Relaxed surfaces of Sc2Ge2O7 (C2/m)

Miller indices refer to the conventional cell with roughly a = 6.6 Å, b = 8.7 Å, c = 4.9 Å, beta = 102.3°. A slab's termination, or an adsorbate's site, needn't be the most stable one. Unless it was free, the lattice is the bulk crystal's, which may come from another functional.

A (111) slab (8 Ge, 28 O and 8 Sc atoms), relaxed in r2SCAN:
44
Lattice="5.4494 0 0 0.8384 7.7656 0 0 0 26.9394" pbc="T T F"
O 3.843 1.059 7.542
O 3.725 4.45 7.941
O 1.206 6.054 7.907
Sc 4.888 2.839 8.215
Ge 5.7 7.495 8.276
O 0.578 0.925 8.739
O 1.318 3.324 8.716
Ge 2.239 4.826 8.769
Sc 2.43 1.198 9.248
O 4.427 7.143 9.418
O 3.829 2.549 9.914
O 2.477 5.252 10.491
O 2.117 0.527 11.179
Sc 4.119 6.46 11.271
Ge 4.206 3.081 11.529
O 5.09 4.595 11.506
O 5.931 6.921 12.141
O 5.363 1.986 12.158
Ge 0.784 0.476 12.322
Sc 1.49 4.904 12.36
O 2.846 3.221 12.6
O 2.858 6.395 12.957
O 1.289 0.896 13.983
O 1.302 4.07 14.34
Sc 2.657 2.387 14.579
Ge 3.363 6.815 14.617
O 3.666 0.37 14.798
O 4.234 5.305 14.781
O 4.507 2.696 15.434
Ge 5.391 4.209 15.411
Sc 5.477 0.831 15.669
O 2.031 6.763 15.76
O 1.67 2.038 16.449
O 5.767 4.742 17.025
O 5.169 0.147 17.522
Sc 1.717 6.093 17.692
Ge 1.908 2.465 18.17
O 2.829 3.967 18.224
O 3.569 6.366 18.201
Sc 4.708 4.452 18.725
Ge 4.735 7.561 18.663
O 2.941 1.237 19.033
O 0.422 2.841 18.998
O 5.754 6.232 19.398
